Relaxed structures: Fm-3m Ag(111) on R-3m TlSbTe2(0001)

14 cells of Ag(111) on 6 of TlSbTe2(0001), with [2-31] along [1-100]; the film is strained by +0.9% and +0.9% in the plane and −0.5% along its normal. The learned potential PET-MAD placed the film on the substrate, for up to three pairs of terminations. DFT then relaxed up to 6 Å on each side of the interface, with the rest of the substrate held and the rest of the film rigid, and the same atoms of each slab alone.

The interface (Ag70Sb18Te36Tl18), relaxed in r2SCAN+rVV10:
142
Lattice="-6.6729 -3.8526 0 6.6729 -11.5577 0 0 0 48" pbc="T T F"
Tl 2.249 -11.554 6.859
Tl 0.025 -7.701 6.859
Tl -2.199 -3.849 6.859
Te -0.013 -12.846 8.76
Te -2.237 -8.994 8.76
Te 2.241 -8.985 8.81
Te -4.461 -5.141 8.76
Te 0.017 -5.132 8.81
Te -2.207 -1.28 8.81
Sb -0.025 -10.287 10.369
Sb -2.25 -6.435 10.369
Sb -4.474 -2.582 10.369
Sb 4.395 -10.31 10.698
Sb 2.171 -6.457 10.698
Sb -0.054 -2.605 10.698
Te 2.224 -11.558 12.284
Te 0 -7.705 12.284
Te 4.449 -7.705 12.284
Te -2.224 -3.853 12.284
Te 2.224 -3.853 12.284
Te 0 0 12.284
Tl 0 -12.842 14.445
Tl -2.224 -8.989 14.445
Tl 2.224 -8.989 14.445
Tl -4.449 -5.137 14.445
Tl 0 -5.137 14.445
Tl -2.224 -1.284 14.445
Te 0 -10.274 16.607
Te 4.449 -10.274 16.607
Te -2.224 -6.421 16.607
Te 2.224 -6.421 16.607
Te -4.449 -2.568 16.607
Te 0 -2.568 16.607
Sb 2.224 -11.558 18.323
Sb 0 -7.705 18.323
Sb 4.449 -7.705 18.323
Sb -2.224 -3.853 18.323
Sb 2.224 -3.853 18.323
Sb 0 0 18.323
Te 0 -12.842 20.039
Te -2.224 -8.989 20.039
Te 2.224 -8.989 20.039
Te -4.449 -5.137 20.039
Te 0 -5.137 20.039
Te -2.224 -1.284 20.039
Tl 0 -10.274 22.2
Tl 4.449 -10.274 22.2
Tl -2.224 -6.421 22.2
Tl 2.224 -6.421 22.2
Tl -4.449 -2.568 22.2
Tl 0 -2.568 22.2
Te 0.05 -7.677 24.35
Te 4.439 -7.734 24.334
Te 2.199 -3.842 24.323
Te 2.244 -11.565 24.415
Te -2.206 -3.83 24.401
Te -0.029 -0.016 24.38
Sb -2.172 -8.939 25.901
Sb -0.003 -12.84 25.991
Sb -4.413 -5.133 25.975
Sb 2.278 -8.979 26.216
Sb 0.048 -5.097 26.219
Sb 4.468 -12.823 26.26
Te -0.122 -10.27 27.748
Te -2.267 -6.496 27.772
Te 2.347 -6.35 27.826
Te -4.548 -2.649 27.791
Te 4.463 -10.246 27.933
Te 0.069 -2.558 27.911
Tl 2.02 -11.612 29.457
Tl 0.152 -7.637 29.462
Tl -2.251 -3.912 29.479
Ag 4.913 -9.221 31.743
Ag 0.135 -3.165 31.746
Ag 1.081 -13.627 31.787
Ag 5.881 -11.97 31.773
Ag 0.106 -10.885 31.805
Ag -2.756 -10.352 31.759
Ag 2.033 -8.679 31.813
Ag -3.708 -7.581 31.769
Ag 1.086 -5.91 31.806
Ag -4.631 -4.821 31.779
Ag -1.775 -5.421 31.886
Ag -2.739 -2.567 31.917
Ag 3.064 -11.392 31.977
Ag -0.905 -8.179 31.951
Ag -0.181 -12.523 34.134
Ag 3.623 -8.133 34.124
Ag -4.955 -6.464 34.12
Ag 2.68 -5.377 34.13
Ag -0.178 -4.799 34.141
Ag -5.883 -3.711 34.128
Ag -1.116 -2.054 34.148
Ag 2.662 -13.066 34.192
Ag 4.622 -10.855 34.175
Ag 1.697 -10.298 34.171
Ag -1.154 -9.801 34.173
Ag 0.768 -7.553 34.168
Ag -2.119 -7.018 34.183
Ag -3.051 -4.265 34.175
Ag -0.497 -14.164 36.486
Ag 4.27 -12.513 36.486
Ag 1.41 -11.963 36.486
Ag -1.45 -11.413 36.486
Ag 3.316 -9.761 36.486
Ag 0.457 -9.211 36.486
Ag -2.403 -8.661 36.486
Ag 2.363 -7.01 36.486
Ag -0.497 -6.459 36.486
Ag -3.356 -5.909 36.486
Ag 1.41 -4.258 36.486
Ag -1.45 -3.707 36.486
Ag -4.31 -3.157 36.486
Ag 0.457 -1.506 36.486
Ag 1.095 -13.617 38.821
Ag 5.861 -11.966 38.821
Ag 3.001 -11.416 38.821
Ag 0.142 -10.865 38.821
Ag -2.718 -10.315 38.821
Ag 4.908 -9.214 38.821
Ag 2.048 -8.664 38.821
Ag -0.812 -8.113 38.821
Ag -3.671 -7.563 38.821
Ag 1.095 -5.912 38.821
Ag -1.765 -5.361 38.821
Ag -4.625 -4.811 38.821
Ag 0.142 -3.16 38.821
Ag -2.718 -2.61 38.821
Ag 2.681 -13.066 41.163
Ag -0.178 -12.515 41.163
Ag 4.588 -10.864 41.163
Ag 1.728 -10.314 41.163
Ag -1.132 -9.764 41.163
Ag 3.635 -8.112 41.163
Ag 0.775 -7.562 41.163
Ag -2.085 -7.012 41.163
Ag -4.945 -6.461 41.163
Ag 2.681 -5.36 41.163
Ag -0.178 -4.81 41.163
Ag -3.038 -4.26 41.163
Ag -5.898 -3.709 41.163
Ag -1.132 -2.058 41.163

The strained slab of Fm-3m Ag(111) alone (Ag70), relaxed in r2SCAN+rVV10:
70
Lattice="-6.6729 -3.8526 0 6.6729 -11.5577 0 0 0 22.4" pbc="T T F"
Ag 1.084 -13.626 6.528
Ag 5.85 -11.974 6.528
Ag 2.991 -11.423 6.528
Ag 0.132 -10.872 6.526
Ag -2.728 -10.322 6.527
Ag 4.899 -9.22 6.526
Ag 2.039 -8.67 6.527
Ag -0.822 -8.122 6.527
Ag -3.683 -7.572 6.528
Ag 1.084 -5.922 6.528
Ag -1.776 -5.37 6.527
Ag -4.636 -4.819 6.528
Ag 0.131 -3.168 6.527
Ag -2.729 -2.617 6.528
Ag 2.674 -13.076 8.87
Ag -0.185 -12.521 8.869
Ag 4.58 -10.872 8.869
Ag 1.717 -10.325 8.868
Ag -1.14 -9.773 8.871
Ag 3.627 -8.123 8.869
Ag 0.768 -7.572 8.868
Ag -2.093 -7.02 8.87
Ag -4.952 -6.47 8.868
Ag 2.673 -5.371 8.869
Ag -0.185 -4.818 8.869
Ag -3.046 -4.269 8.868
Ag -5.907 -3.719 8.87
Ag -1.139 -2.067 8.868
Ag -0.505 -14.176 11.197
Ag 4.261 -12.525 11.197
Ag 1.401 -11.975 11.197
Ag -1.459 -11.425 11.197
Ag 3.308 -9.774 11.197
Ag 0.448 -9.223 11.197
Ag -2.412 -8.673 11.197
Ag 2.354 -7.022 11.197
Ag -0.505 -6.471 11.197
Ag -3.365 -5.921 11.197
Ag 1.401 -4.27 11.197
Ag -1.459 -3.72 11.197
Ag -4.319 -3.169 11.197
Ag 0.448 -1.518 11.197
Ag 1.086 -13.629 13.532
Ag 5.852 -11.978 13.532
Ag 2.993 -11.428 13.532
Ag 0.133 -10.877 13.532
Ag -2.727 -10.327 13.532
Ag 4.899 -9.226 13.532
Ag 2.039 -8.676 13.532
Ag -0.82 -8.126 13.532
Ag -3.68 -7.575 13.532
Ag 1.086 -5.924 13.532
Ag -1.774 -5.374 13.532
Ag -4.633 -4.823 13.532
Ag 0.133 -3.172 13.532
Ag -2.727 -2.622 13.532
Ag 2.673 -13.078 15.874
Ag -0.187 -12.527 15.874
Ag 4.579 -10.876 15.874
Ag 1.719 -10.326 15.874
Ag -1.14 -9.776 15.874
Ag 3.626 -8.124 15.874
Ag 0.766 -7.574 15.874
Ag -2.094 -7.024 15.874
Ag -4.953 -6.473 15.874
Ag 2.673 -5.373 15.874
Ag -0.187 -4.822 15.874
Ag -3.047 -4.272 15.874
Ag -5.907 -3.721 15.874
Ag -1.14 -2.07 15.874
